Relaxed structures: amorphous SiO2/HfO2 with an oxide layer of 50% Na and 50% W

Each slab has the added oxide between SiO2 below and HfO2 above. Learned potentials melted, quenched and relaxed it. DFT then relaxed only its middle, for up to 12 steps.

A slab (Hf24Na4O110Si24W4), relaxed in r2SCAN:
166
Lattice="10.5 0 0 0 10.5 0 0 0 29" pbc="T T F"
O 7.251 0.693 5.085
O 0.292 7.362 5.116
O 4.544 0.043 5.169
O 1.915 9.595 5.241
O 9.718 9.804 5.201
O 3.735 7.748 5.311
O 0.119 4.393 5.534
O 5.562 2.706 5.559
Si 5.759 1.071 5.722
Si 0.486 8.895 5.686
Si 3.477 9.357 5.691
Si 8.717 0.44 5.817
O 9.642 1.796 5.816
O 4.323 5.068 5.816
Si 0.344 5.976 6.013
Si 3.5 6.407 6.272
Si 5.507 4.121 6.431
Si 10.071 3.192 6.528
O 1.92 6.02 6.49
O 6.832 5.11 6.563
O 9.479 6.137 6.942
O 5.866 0.78 7.319
O 8.721 3.647 7.293
O 0.529 8.757 7.32
O 3.595 9.379 7.32
O 8.28 10.356 7.289
Si 8.234 5.179 7.43
O 0.654 3.058 7.744
O 4.152 6.838 7.699
O 6.113 8.684 7.705
O 5.189 3.599 7.939
Si 6.819 10.139 7.972
Si 4.563 8.34 8.124
O 0.574 0.648 8.316
Si 0.458 9.596 8.692
Si 0.297 2.083 8.984
O 7.936 5.524 8.976
O 9.274 1.947 9.536
Si 5.34 3.376 9.512
O 6.569 2.329 9.604
O 9.694 9.187 9.578
O 1.794 9.363 9.615
O 7.049 10.213 9.557
O 4.539 8.344 9.785
O 1.283 2.645 10.081
O 3.968 2.914 10.194
O 5.849 4.736 10.333
Si 7.966 2.256 10.423
Si 7.461 5.078 10.46
Si 2.586 2.529 11.022
O 8.165 3.728 11.022
Si 2.014 9.96 11.11
Si 9.815 8.918 11.176
Si 7.15 10.167 11.171
O 2.666 0.923 11.293
O 10.225 7.39 11.397
Si 4.595 8.562 11.434
O 7.926 6.154 11.545
O 7.7 1.16 11.6
O 8.33 9.212 11.739
O 5.703 9.737 11.711
O 0.511 9.874 11.78
O 3.093 9.039 11.874
Na 4.139 5.105 11.972
O 10.356 4.952 12.109
O 2.441 3.593 12.192
Si 9.406 6.292 12.271
O 4.882 7.36 12.483
O 0.434 2.066 12.775
W 0.555 3.715 13.33
O 9.196 6.73 13.768
Na 9.235 1.139 13.864
O 1.201 8.009 14.124
O 4.374 5.14 14.185
Na 2.188 10.164 14.156
O 9.686 3.662 14.406
O 4.301 1.14 14.467
O 1.76 4.512 14.533
Hf 4.699 7.149 14.597
O 9.09 9.251 14.721
O 6.542 10.06 14.686
W 10.251 7.882 15.091
Si 3.191 4.79 15.236
O 4.043 9.02 15.176
O 1.865 1.565 15.436
W 5.029 0.049 15.591
Na 8.317 4.893 15.744
O 6.189 7.06 15.773
O 3.183 6.316 15.927
O 9.929 6.366 16.103
O 9.43 0.959 16.17
O 6.506 1.527 16.235
Hf 7.927 10.135 16.218
O 3.418 3.586 16.301
O 0.321 8.591 16.687
W 2.483 2.023 16.975
O 3.912 0.801 17.164
O 5.937 9.715 17.256
O 0.903 3.046 17.42
O 8.226 8.566 17.476
O 8.172 3.223 17.623
Si 6.999 2.07 17.668
Hf 6.427 7.159 17.824
O 1.334 0.671 17.94
O 4.965 5.513 17.912
O 1.255 5.557 17.872
Hf 9.978 1.649 17.988
O 8.19 6.033 18.039
Hf 3.086 6.546 18.026
Hf 10.227 7.002 18.052
O 7.979 0.784 18.159
O 4.419 7.986 18.292
O 5.895 2.631 18.678
O 1.757 7.907 18.675
O 2.988 3.028 18.886
Hf 4.923 9.709 19.221
Hf 1.25 4.13 19.272
Hf 8.377 4.488 19.335
Hf 4.758 4.132 19.352
Hf 8.171 9.526 19.388
Hf 1.208 9.657 19.361
O 9.97 3.097 19.491
O 6.591 8.244 19.523
O 9.901 8.415 19.477
O 9.982 0.37 19.727
O 3.05 5.447 19.797
O 10.059 5.602 19.791
O 3.081 10.382 19.825
O 6.466 0.241 19.934
O 6.53 5.165 19.895
O 1.276 4.284 21.477
O 4.775 4.282 21.475
O 8.272 4.285 21.478
O 1.277 9.535 21.474
O 4.774 9.531 21.476
O 8.273 9.534 21.473
O 1.276 1.561 21.67
O 4.774 1.558 21.67
O 8.274 1.56 21.669
O 1.274 6.809 21.668
O 4.774 6.806 21.67
O 8.274 6.809 21.669
Hf 3.024 0.444 21.961
Hf 6.524 0.444 21.96
Hf 10.024 0.446 21.957
Hf 3.023 5.693 21.958
Hf 6.523 5.693 21.961
Hf 10.023 5.695 21.961
Hf 1.276 3.029 23.061
Hf 4.775 3.028 23.059
Hf 8.274 3.029 23.06
Hf 1.275 8.28 23.057
Hf 4.775 8.277 23.059
Hf 8.274 8.28 23.057
O 3.025 4.32 23.432
O 6.522 4.32 23.433
O 10.024 4.323 23.434
O 3.024 9.57 23.433
O 6.525 9.57 23.432
O 10.023 9.572 23.426
O 3.024 1.879 23.488
O 6.525 1.879 23.486
O 10.024 1.881 23.485
O 3.023 7.129 23.483
O 6.524 7.129 23.486
O 10.024 7.132 23.485

A slab (Hf24Na4O110Si24W4), relaxed in r2SCAN:
166
Lattice="10.5 0 0 0 10.5 0 0 0 29" pbc="T T F"
O 6.674 5.241 5.026
O 9.338 4.465 5.166
O 5.724 2.921 5.27
O 8.583 6.984 5.255
O 5.652 0.36 5.399
O 0.932 2.723 5.542
O 3.814 4.537 5.481
O 0.122 8.522 5.497
O 7.84 9.416 5.494
O 5.369 8.294 5.646
O 1.144 0.239 5.74
Si 5.435 4.437 5.725
Si 8.158 5.497 5.655
O 3.397 1.702 5.833
O 3.029 6.829 5.862
Si 9.041 8.372 5.912
Si 5.002 1.686 6.016
Si 0.051 3.935 6.12
Si 6.322 9.556 6.06
Si 1.845 1.586 6.243
O 1.177 5.092 6.342
Si 1.333 9.261 6.344
Si 2.759 5.348 6.444
O 2.973 9.179 6.387
Si 4.019 7.942 6.478
O 5.596 4.886 7.287
O 8.157 5.403 7.283
O 9.838 3.473 7.515
O 8.956 8.503 7.534
O 5.412 1.902 7.561
O 6.14 9.698 7.678
O 1.737 1.59 7.862
O 4.577 7.365 7.914
O 0.969 8.95 7.901
O 3.217 5.222 8.026
Si 8.679 4.283 8.333
Si 4.744 5.787 8.34
Si 9.995 9.21 8.546
O 9.903 0.354 8.595
O 7.448 3.324 8.791
Si 6.242 2.277 8.892
Si 0.756 1.214 9.124
Si 5.843 10.057 9.22
O 6.743 0.884 9.528
O 9.159 5.039 9.646
O 4.294 10.428 9.567
O 5.276 5.661 9.845
O 5.284 3.059 9.919
O 1.715 0.27 10.041
O 9.684 8.494 9.974
O 0.304 2.449 10.061
O 6.369 8.864 10.179
Si 3.189 0.315 10.713
Si 5.601 4.37 10.795
Si 8.708 4.925 11.195
O 3.494 1.743 11.427
O 7.115 4.556 11.375
Si 9.285 7.992 11.449
Si 0.476 2.881 11.67
O 8.925 6.45 11.728
O 1.877 3.78 11.797
Si 6.443 8.976 11.805
O 9.7 3.909 11.929
O 3.141 9.662 11.858
O 4.495 4.25 11.983
O 8.053 8.848 12.107
Si 3.287 3.12 12.267
O 0.115 8.355 12.332
O 5.604 10.225 12.387
O 5.372 7.919 12.518
O 0.582 1.667 12.657
Si 4.29 9.198 12.941
Na 9.668 0.083 13.042
Na 4.579 6.059 13.478
O 3.04 7.801 13.465
O 8.014 1.265 13.688
W 1.271 8.085 13.782
O 3.407 2.894 13.868
Na 1.932 1.13 14.432
O 4.017 9.925 14.388
O 0.607 6.782 14.695
O 1.048 9.539 14.694
O 8.833 3.641 14.906
Na 8.995 5.833 15.041
O 6.888 7.084 15.054
W 7.916 2.18 15.16
O 6.174 2.618 15.441
O 4.996 5.124 15.499
Hf 4.239 3.161 15.676
O 6.422 10.219 15.751
W 4.812 9.87 16.132
O 4.762 8.078 16.212
O 3.756 1.159 16.3
W 6.061 6.352 16.403
O 8.699 1.267 16.513
O 2.768 3.951 16.683
O 7.411 5.186 16.809
O 4.647 6.047 18
O 6.723 7.33 17.957
O 4.701 10.121 18.048
O 4.755 3.03 18.126
O 9.901 3.146 18.235
O 7.414 2.918 18.329
O 9.451 6.57 18.317
Hf 3.47 1.305 18.415
O 9.754 9.876 18.354
O 7.294 10.061 18.357
Hf 3.312 4.581 18.483
Hf 8.502 4.646 18.485
O 1.832 0.345 18.637
Hf 8.554 1.2 18.582
Hf 8.365 8.367 18.716
O 2.427 2.811 19.311
O 1.548 5.113 19.274
O 1.589 8.115 19.487
Hf 5.999 3.048 19.783
Hf 0.559 3.181 19.812
O 6.991 4.958 19.772
Hf 0.398 6.63 19.818
Hf 5.651 6.67 19.756
Hf 0.647 9.831 19.764
Hf 5.873 9.986 19.836
O 7.074 1.274 20.119
O 4.516 1.214 20.189
O 9.981 1.336 20.191
O 7.057 8.259 20.213
O 4.474 4.78 20.269
O 9.713 4.76 20.296
O 4.546 8.304 20.27
O 9.656 8.281 20.348
O 0.417 3.049 21.928
O 5.666 3.035 21.922
O 5.673 6.53 21.929
O 0.425 6.554 21.938
O 0.423 10.04 21.931
O 5.672 10.032 21.927
O 3.136 3.038 22.114
O 8.389 3.044 22.121
O 3.143 6.541 22.126
O 8.395 6.543 22.133
O 3.142 10.038 22.123
O 8.392 10.039 22.127
Hf 4.253 1.289 22.403
Hf 9.502 1.294 22.408
Hf 4.256 4.787 22.405
Hf 9.507 4.793 22.417
Hf 4.258 8.289 22.41
Hf 9.511 8.293 22.422
Hf 1.669 3.042 23.511
Hf 6.914 3.037 23.51
Hf 1.674 6.543 23.521
Hf 6.92 6.536 23.518
Hf 1.669 10.042 23.516
Hf 6.918 10.037 23.514
O 0.368 1.301 23.882
O 2.812 1.292 23.933
O 5.617 1.288 23.88
O 8.059 1.29 23.933
O 0.376 4.797 23.891
O 2.818 4.788 23.932
O 5.621 4.781 23.883
O 8.064 4.786 23.942
O 0.374 8.301 23.902
O 2.818 8.293 23.938
O 5.623 8.285 23.887
O 8.064 8.29 23.944

A slab (Hf24Na4O110Si24W4), relaxed in r2SCAN:
166
Lattice="10.5 0 0 0 10.5 0 0 0 29" pbc="T T F"
O 9.456 5.36 5.021
O 6.75 5.894 5.042
O 4.896 7.964 5.017
O 4.37 0.25 5.317
O 0.571 7.324 5.317
O 1.628 4.806 5.403
O 2.514 9.02 5.418
O 4.18 5.397 5.475
Si 5.356 6.507 5.636
Si 4.083 9.208 5.741
O 6.089 2.103 5.784
O 3.513 2.834 5.762
Si 8.049 5.33 5.848
Si 0.357 5.767 5.756
O 0.042 10.028 5.771
Si 1.043 8.726 5.978
Si 4.574 1.642 6.135
Si 3.06 4.377 6.076
O 7.927 3.803 6.356
O 8.487 1.21 6.553
Si 7.349 2.369 6.764
Si 9.803 0.37 6.975
O 8.207 6.273 7.168
O 5.62 6.753 7.218
O 4.476 9.098 7.322
O 0.142 5.611 7.377
O 1.114 8.47 7.57
O 4.504 1.344 7.74
O 0.369 1.413 7.68
O 2.906 4.525 7.699
O 9.441 9.755 8.104
Si 4.758 7.742 8.156
O 6.78 2.412 8.3
Si 9.351 6.058 8.282
O 3.315 7.041 8.322
Si 0.017 8.71 8.728
Si 2.937 5.595 8.899
Si 5.507 1.645 8.968
O 9.679 7.401 9.106
Si 0.382 1.787 9.265
O 8.857 5.035 9.433
O 0.285 3.378 9.563
O 5.527 7.903 9.561
O 6.073 0.355 9.791
O 1.619 5.85 9.804
O 4.118 5.162 9.935
O 1.785 1.31 9.968
O 0.909 9.176 9.984
O 9.654 1.123 10.084
O 4.67 2.479 10.076
Si 9.701 4.162 10.5
O 3.424 8.449 10.903
Si 4.984 8.073 11.071
Si 1.87 8.794 11.216
O 8.758 3.144 11.332
Si 6.432 0.185 11.377
Si 1.332 5.941 11.415
Si 4.171 5.266 11.539
Si 1.763 1.161 11.582
O 10.491 5.077 11.608
O 7.984 0.419 11.711
Si 9.213 1.584 11.658
Si 4.526 2.428 11.691
O 5.9 9.188 11.808
O 5.027 6.636 11.916
O 1.223 7.485 11.905
O 2.668 5.349 12.139
O 1.984 10.137 12.106
O 5.555 1.293 12.223
O 0.334 1.587 12.224
O 3.007 2.041 12.169
O 4.857 3.951 12.193
O 8.797 1.826 13.564
O 8.998 7.145 13.591
Na 5.463 6.357 14.266
O 9.107 9.647 14.588
Na 2.082 1.06 14.797
O 1.25 6.494 14.776
O 3.839 8.089 14.821
O 1.248 9.314 14.874
W 8.921 0.829 15.026
O 6.084 3.926 14.966
O 6.785 8.773 15.016
W 8.39 7.699 15.087
O 3.526 2.813 15.403
Na 8.355 4.239 15.449
W 2.076 7.888 15.36
O 7.39 6.299 15.549
O 7.365 1.102 15.879
O 10.42 1.336 15.882
O 3.9 5.499 15.915
Hf 5.129 9.239 15.986
O 3.788 0.181 16.076
W 4.749 3.852 16.07
O 9.61 7.56 16.488
O 2.026 7.692 17.251
O 5.316 2.46 17.443
O 5.044 7.81 17.396
O 9.112 5.092 17.624
O 1.866 2.35 17.71
O 8.864 2.419 17.758
O 5.271 4.943 17.769
O 1.877 5.19 17.815
Na 7.1 6.26 17.776
O 5.645 10.279 17.753
O 1.756 10.371 17.816
O 8.886 10.354 17.771
Hf 3.497 1.104 17.873
Hf 0.15 6.287 17.902
Hf 7.226 1.171 18.03
Hf 3.674 6.285 17.969
Hf 0.116 1.246 18.075
O 0.073 7.903 19.122
O 7.209 7.975 19.136
Hf 8.842 3.878 19.249
Hf 1.903 3.732 19.28
Hf 5.436 8.922 19.261
Hf 1.876 9.036 19.253
Hf 8.843 9.084 19.319
O 3.668 2.619 19.43
Hf 5.424 3.718 19.364
O 3.564 7.832 19.397
O 7.072 2.567 19.466
O 0.135 2.682 19.526
O 3.659 10.384 19.595
O 0.108 5.228 19.715
O 3.648 5.168 19.724
O 7.148 5.059 19.765
O 0.119 10.422 19.757
O 7.17 10.441 19.761
O 1.887 4.02 21.383
O 5.393 4.021 21.385
O 8.887 4.017 21.387
O 1.886 9.27 21.383
O 5.396 9.27 21.384
O 8.887 9.268 21.387
O 1.886 1.294 21.576
O 5.389 1.295 21.577
O 8.886 1.293 21.583
O 1.888 6.545 21.575
O 5.391 6.545 21.579
O 8.889 6.544 21.581
Hf 0.136 0.178 21.869
Hf 3.638 0.181 21.867
Hf 7.137 0.178 21.872
Hf 0.137 5.429 21.869
Hf 3.639 5.431 21.867
Hf 7.139 5.428 21.871
Hf 1.887 2.765 22.965
Hf 5.388 2.764 22.967
Hf 8.887 2.764 22.97
Hf 1.89 8.015 22.965
Hf 5.392 8.015 22.968
Hf 8.89 8.014 22.97
O 0.136 4.057 23.341
O 3.637 4.057 23.337
O 7.137 4.055 23.344
O 0.138 9.306 23.342
O 3.639 9.307 23.335
O 7.138 9.305 23.346
O 0.138 1.616 23.394
O 3.636 1.617 23.391
O 7.135 1.614 23.397
O 0.141 6.866 23.393
O 3.639 6.867 23.392
O 7.14 6.863 23.396

A slab (Hf24Na4O110Si24W4), relaxed in r2SCAN:
166
Lattice="10.5 0 0 0 10.5 0 0 0 29" pbc="T T F"
O 3.771 7.743 5.006
O 9.585 5.311 5.109
O 9.465 2.635 5.232
O 9.933 0.17 5.284
O 1.26 6.575 5.283
O 5.697 9.625 5.287
O 1.648 9.165 5.384
O 7.476 1.032 5.647
Si 2.315 7.725 5.702
O 9.752 8.157 5.663
Si 10.224 6.617 5.848
O 6.062 6.858 5.777
Si 5.131 8.196 5.793
Si 9.016 1.282 6
O 4.958 1.707 5.983
Si 9.757 3.975 6.038
Si 0.182 9.459 6
Si 6.038 0.501 6.109
O 5.662 4.224 6.351
O 0.708 3.971 6.755
Si 4.71 3.021 6.921
O 3.136 3.356 6.949
Si 5.891 5.716 6.951
O 8.655 4.036 7.226
O 2.402 7.455 7.312
O 9.818 6.382 7.419
O 4.741 8.423 7.364
O 9.345 1.273 7.621
O 0.458 9.829 7.576
O 6.136 0.165 7.669
Si 1.774 3.389 7.82
O 4.539 5.926 7.843
O 7.151 5.95 7.94
Si 8.667 5.42 8.06
Si 3.788 7.325 8.119
O 1.317 1.88 8.251
Si 0.189 0.711 8.41
O 5.104 2.772 8.466
O 2.233 4.251 9.117
Si 5.655 0.034 9.224
O 4.043 10.246 9.461
O 9.108 5.073 9.59
O 3.453 7.697 9.654
O 10.308 0.361 9.905
Si 5.752 2.911 9.919
O 6.44 9.27 9.899
O 7.134 3.648 10.09
O 5.972 1.296 10.253
Si 3.482 9.105 10.484
Si 2.89 3.898 10.578
O 4.485 3.604 10.717
Si 8.716 4.024 10.839
O 8.993 2.379 11.047
O 6.398 6.925 11.127
O 1.966 2.697 11.204
O 2.081 9.456 11.199
Si 9.718 0.983 11.277
Si 6.112 8.521 11.311
O 10.265 4.351 11.678
O 2.318 4.995 11.666
O 4.566 8.874 11.673
Na 0.55 6.669 11.782
O 8.662 10.427 11.897
O 7.907 4.824 12.065
Si 1.204 3.795 12.225
Si 7.448 6.34 12.22
O 0.481 0.903 12.308
O 8.752 7.323 12.263
Si 1.174 9.952 12.47
O 6.978 8.996 12.576
Na 6.473 1.005 12.651
O 10.486 8.886 12.657
Si 8.743 8.951 12.692
O 6.688 6.327 13.681
O 1.235 3.484 13.754
O 2.164 10.058 13.776
O 0.988 6.43 14.134
Na 9.84 4.457 14.295
O 4.776 0.639 14.362
O 5.037 3.926 14.443
O 8.625 9.084 14.41
O 7.807 1.242 14.588
O 7.812 3.905 14.928
W 6.419 4.909 14.852
W 3.257 0.271 15.083
Na 2.881 3.937 15.079
W 8.211 10.413 15.572
W 1.044 6.791 15.834
O 2.684 1.663 16.042
O 0.951 8.515 15.953
O 10.045 5.864 16.413
O 2.619 5.996 16.445
O 9.673 0.287 16.544
O 6.205 5.667 16.454
O 3.523 9.793 16.544
O 6.853 10.138 16.741
Hf 2.901 0.757 18.13
O 4.699 1.846 18.133
O 1.104 1.891 18.214
O 8.104 4.365 18.201
O 4.531 4.52 18.258
O 1.158 4.578 18.324
O 8.088 6.908 18.297
O 4.689 7.028 18.336
O 1.015 7.066 18.263
Hf 9.803 5.571 18.449
Hf 10.097 0.589 18.55
O 8.11 1.423 18.466
Hf 6.349 5.593 18.48
Hf 2.901 5.766 18.494
Hf 6.193 0.52 18.561
O 1.466 9.948 18.825
O 4.291 10.008 19.046
O 9.626 9.358 19.484
O 6.613 9.361 19.611
Hf 8.105 3.033 19.766
Hf 4.566 3.145 19.785
Hf 1.167 3.193 19.813
Hf 0.967 8.261 19.768
Hf 4.768 8.26 19.82
Hf 8.124 8.079 19.851
O 6.363 4.17 19.996
O 9.831 4.162 20.008
O 2.888 1.745 20.126
O 2.882 4.358 20.123
O 2.846 7.272 20.17
O 6.282 1.657 20.271
O 9.942 1.657 20.278
O 6.375 6.887 20.301
O 9.875 6.892 20.277
O 1.112 2.852 21.928
O 4.618 2.851 21.921
O 8.116 2.852 21.924
O 1.117 8.102 21.938
O 4.619 8.103 21.938
O 8.12 8.106 21.939
O 1.116 0.325 22.125
O 4.617 0.323 22.124
O 8.117 0.324 22.132
O 1.118 5.577 22.125
O 4.618 5.577 22.121
O 8.117 5.579 22.126
Hf 2.867 1.441 22.408
Hf 6.367 1.439 22.41
Hf 9.866 1.442 22.413
Hf 2.868 6.694 22.419
Hf 6.367 6.694 22.418
Hf 9.868 6.695 22.42
Hf 1.117 4.105 23.512
Hf 4.617 4.104 23.506
Hf 8.115 4.104 23.51
Hf 1.117 9.359 23.52
Hf 4.616 9.358 23.521
Hf 8.117 9.356 23.524
O 2.867 0.008 23.942
O 6.364 0.005 23.945
O 9.868 0.007 23.946
O 2.868 2.812 23.877
O 6.366 2.81 23.879
O 9.863 2.812 23.885
O 2.869 5.252 23.939
O 6.365 5.251 23.939
O 9.867 5.252 23.94
O 2.867 8.064 23.892
O 6.368 8.062 23.894
O 9.87 8.064 23.895

A slab (Hf24Na4O110Si24W4), relaxed in r2SCAN:
166
Lattice="10.5 0 0 0 10.5 0 0 0 29" pbc="T T F"
O 0.125 0.099 5.027
O 0.422 7.996 5.084
O 2.744 9.601 5.234
O 8.546 9.056 5.33
O 8.246 1.367 5.451
Si 1.164 9.407 5.492
O 7.656 3.997 5.635
O 8.871 6.288 5.594
Si 9.131 0.048 5.733
Si 9.46 7.758 5.814
O 4.395 0.877 6.183
O 6.388 6.367 6.17
O 4.925 8.612 6.248
Si 7.792 2.586 6.441
Si 7.702 5.45 6.37
Si 3.871 9.848 6.418
O 3.899 6.18 6.891
Si 5.206 7.167 6.931
O 3.931 3.467 6.995
O 6.352 2.299 7.094
O 1.158 9.436 7.104
Si 4.771 2.083 7.226
O 9.624 7.905 7.45
O 9.299 10.493 7.363
O 8.867 2.793 7.652
Si 3.706 4.853 7.826
Si 10.282 9.322 7.91
O 7.91 5.144 7.975
O 3.472 9.816 8.006
O 2.251 5.004 8.525
O 5.641 7.363 8.496
O 4.45 1.598 8.74
Si 8.786 3.986 8.763
O 10.296 4.476 8.977
O 4.85 4.962 9.001
Si 3.766 0.24 9.284
Si 1.045 5.289 9.531
O 10.485 9.352 9.498
Si 5.169 6.405 9.718
O 0.536 6.812 9.727
O 2.343 0.5 9.989
O 8.291 3.508 10.216
O 4.798 10.109 10.373
O 3.775 6.735 10.496
Si 0.551 8.221 10.5
O 6.323 6.545 10.848
O 1.484 4.865 11.022
O 2.064 8.516 10.975
Si 2.01 0.787 11.546
O 1.647 2.339 11.517
O 6.301 4.152 11.65
Si 7.651 3.242 11.699
Si 3.124 7.534 11.751
O 10.11 8.228 11.845
O 7.418 1.652 11.891
Si 4.644 10.039 11.988
O 0.679 0.091 12.133
Si 1.895 3.778 12.12
Si 6.267 5.682 12.226
O 3.38 0.488 12.395
O 4.246 8.521 12.395
O 3.384 3.86 12.689
Na 9.668 5.899 12.696
O 6.034 10.217 12.789
O 2.293 6.83 12.941
Si 10.197 9.537 12.878
O 8.474 3.732 12.999
O 4.824 5.958 12.988
Si 7.386 0.594 13.126
O 8.697 10.114 13.06
O 0.753 3.965 13.279
O 7.361 6.064 13.337
Si 4.319 4.604 13.788
O 5.702 3.906 14.203
Na 5.563 8.129 14.204
O 0.412 9.031 14.243
O 7.251 1.239 14.594
Hf 1.544 7.428 14.714
Hf 7.55 4.439 14.764
O 10.463 6.295 14.784
O 10.276 1.456 14.854
W 0.469 3.038 14.865
O 2.247 2.45 14.978
O 3.454 4.84 15.137
O 3.305 8.396 15.375
O 9.458 3.976 15.455
O 5.171 10.242 15.625
O 7.916 6.068 16.057
O 7.951 9.312 16.234
Na 10.097 10.09 16.166
O 4.627 2.425 16.326
Hf 6.398 1.191 16.422
O 1.143 4.039 16.387
O 6.971 3.304 16.469
W 3.146 3.392 16.463
O 5.78 7.768 16.452
Hf 10.231 5.653 16.702
O 1.539 6.852 16.692
W 4.021 9.312 16.766
W 7.502 7.744 16.92
O 2.591 10.269 17.193
O 9.482 7.382 17.556
O 2.404 2.227 17.66
O 3.515 4.628 17.804
O 7.788 1.388 17.998
O 5.242 0.07 18.06
O 9.095 4.4 18.052
O 3.866 8.072 18.139
O 10.494 0.107 18.358
Hf 7.272 3.624 18.408
Hf 2.195 6.92 18.619
O 7.343 7.966 18.694
O 0.869 5.372 18.754
Hf 1.701 0.919 18.922
O 6.095 5.137 19.026
O 5.652 2.65 19.26
O 0.9 8.095 19.409
Hf 9.124 1.008 19.459
O 0.355 2.325 19.635
Hf 4.392 4.356 19.624
Hf 9.426 7.898 19.561
Na 5.458 7.422 19.725
Hf 4.699 0.989 19.753
Hf 10.113 4.281 19.763
O 3.06 10.305 19.957
O 3.296 2.524 20.116
O 8.383 2.885 20.13
O 3.337 6.053 20.131
O 8.916 6.085 20.209
O 8.592 9.71 20.19
O 4.526 0.923 21.799
O 9.778 0.925 21.811
O 4.526 4.43 21.804
O 9.777 4.427 21.812
O 4.525 7.923 21.801
O 9.778 7.921 21.811
O 1.999 0.923 21.997
O 7.25 0.924 22.001
O 1.996 4.427 21.991
O 7.251 4.425 22.001
O 1.996 7.921 21.997
O 7.25 7.925 22.004
Hf 3.115 2.676 22.279
Hf 8.368 2.674 22.292
Hf 3.116 6.175 22.284
Hf 8.368 6.176 22.295
Hf 3.114 9.672 22.281
Hf 8.366 9.675 22.293
Hf 0.533 0.923 23.392
Hf 5.776 0.923 23.386
Hf 0.534 4.424 23.393
Hf 5.78 4.425 23.389
Hf 0.531 7.922 23.395
Hf 5.775 7.924 23.39
O 1.681 2.677 23.808
O 4.483 2.675 23.753
O 6.924 2.674 23.813
O 9.738 2.674 23.766
O 1.68 6.169 23.815
O 4.482 6.183 23.762
O 6.924 6.173 23.817
O 9.735 6.18 23.772
O 1.681 9.671 23.814
O 4.483 9.676 23.754
O 6.925 9.675 23.817
O 9.739 9.676 23.765
